Relaxed structures: Pnnm Zr2Se(010) on Pnma LaAsTe(100)

3 cells of Zr2Se(010) on 3 of LaAsTe(100), with [001] along [001]; the film is strained by −0.9% and −4.5% in the plane and +2.8% along its normal. The learned potential PET-MAD placed the film on the substrate, for up to three pairs of terminations. DFT then relaxed up to 6 Å on each side of the interface, with the rest of the substrate held and the rest of the film rigid, and the same atoms of each slab alone.

The strained slab of Pnnm Zr2Se(010) alone (36 Se and 72 Zr atoms), relaxed in r2SCAN+rVV10:
108
Lattice="0 10.3601 0 -12.5501 0 0 0 0 30.72" pbc="T T F"
Se -1.01 2.288 6.654
Se -1.011 5.741 6.654
Se -1.011 9.194 6.654
Zr -11.609 0.56 7.403
Zr -11.609 4.014 7.403
Zr -11.609 7.467 7.403
Zr -2.435 0.561 8.169
Zr -2.435 4.014 8.169
Zr -2.435 7.468 8.169
Se -9.981 2.287 8.708
Se -9.98 5.74 8.708
Se -9.98 9.194 8.708
Zr -0.261 2.288 9.514
Zr -0.261 5.741 9.514
Zr -0.261 9.194 9.514
Zr -5.175 0.561 9.914
Zr -5.175 4.014 9.914
Zr -5.175 7.468 9.915
Se -3.077 2.288 10.14
Se -3.077 5.742 10.139
Se -3.077 9.195 10.14
Zr -7.698 2.287 10.177
Zr -7.698 5.74 10.177
Zr -7.698 9.194 10.177
Zr -10.544 0.56 10.861
Zr -10.544 4.013 10.861
Zr -10.544 7.466 10.861
Zr -1.697 0.563 11.72
Zr -1.698 4.017 11.72
Zr -1.697 7.47 11.72
Zr -4.579 2.284 12.521
Zr -4.579 5.738 12.521
Zr -4.579 9.191 12.521
Zr -7.166 0.559 12.614
Se -9.251 2.286 12.575
Zr -7.167 4.013 12.614
Se -9.251 5.739 12.575
Zr -7.166 7.466 12.614
Se -9.251 9.193 12.575
Zr -11.995 2.283 13.127
Zr -11.995 5.736 13.127
Zr -11.995 9.19 13.127
Se -2.151 2.297 13.759
Se -2.151 5.75 13.759
Se -2.151 9.204 13.759
Zr -9.845 0.56 14.603
Zr -9.845 4.013 14.603
Zr -9.845 7.467 14.603
Se -5.115 0.552 14.654
Se -5.115 4.006 14.654
Se -5.115 7.459 14.654
Zr -7.103 2.287 15.323
Zr -7.103 5.741 15.323
Zr -7.103 9.194 15.323
Zr -0.832 0.563 15.402
Zr -0.832 4.016 15.402
Zr -0.832 7.47 15.402
Se -11.39 2.282 16.066
Zr -3.571 2.28 16.115
Se -11.39 5.735 16.066
Zr -3.571 5.733 16.115
Se -11.39 9.189 16.066
Zr -3.571 9.187 16.115
Se -8.429 0.567 16.963
Se -8.429 4.02 16.963
Se -8.429 7.474 16.963
Zr -5.723 0.552 17.596
Zr -5.723 4.006 17.596
Zr -5.723 7.459 17.596
Zr -0.883 2.283 18.12
Zr -0.883 5.737 18.12
Zr -0.883 9.19 18.12
Zr -10.859 0.559 18.165
Se -2.977 0.553 18.166
Zr -10.859 4.013 18.165
Se -2.977 4.007 18.166
Zr -10.859 7.466 18.165
Se -2.977 7.46 18.166
Zr -7.96 2.288 18.989
Zr -7.96 5.742 18.989
Zr -7.96 9.195 18.989
Zr -4.312 2.282 19.87
Zr -4.312 5.735 19.87
Zr -4.312 9.188 19.87
Se -9.35 0.558 20.612
Zr -1.456 0.553 20.584
Se -9.35 4.012 20.612
Zr -1.456 4.006 20.584
Se -9.35 7.465 20.612
Zr -1.456 7.46 20.584
Zr -11.469 2.285 20.705
Zr -11.469 5.739 20.705
Zr -11.469 9.192 20.705
Zr -6.549 0.559 21.178
Zr -6.549 4.012 21.178
Zr -6.549 7.466 21.178
Se -3.746 0.556 22.01
Se -3.746 4.009 22.01
Se -3.746 7.463 22.01
Zr -8.654 2.284 22.56
Zr -8.654 5.737 22.56
Zr -8.654 9.191 22.56
Zr -5.382 2.282 23.256
Zr -5.382 5.735 23.256
Zr -5.382 9.188 23.256
Se -7.279 0.554 24.111
Se -7.279 4.008 24.111
Se -7.279 7.461 24.111
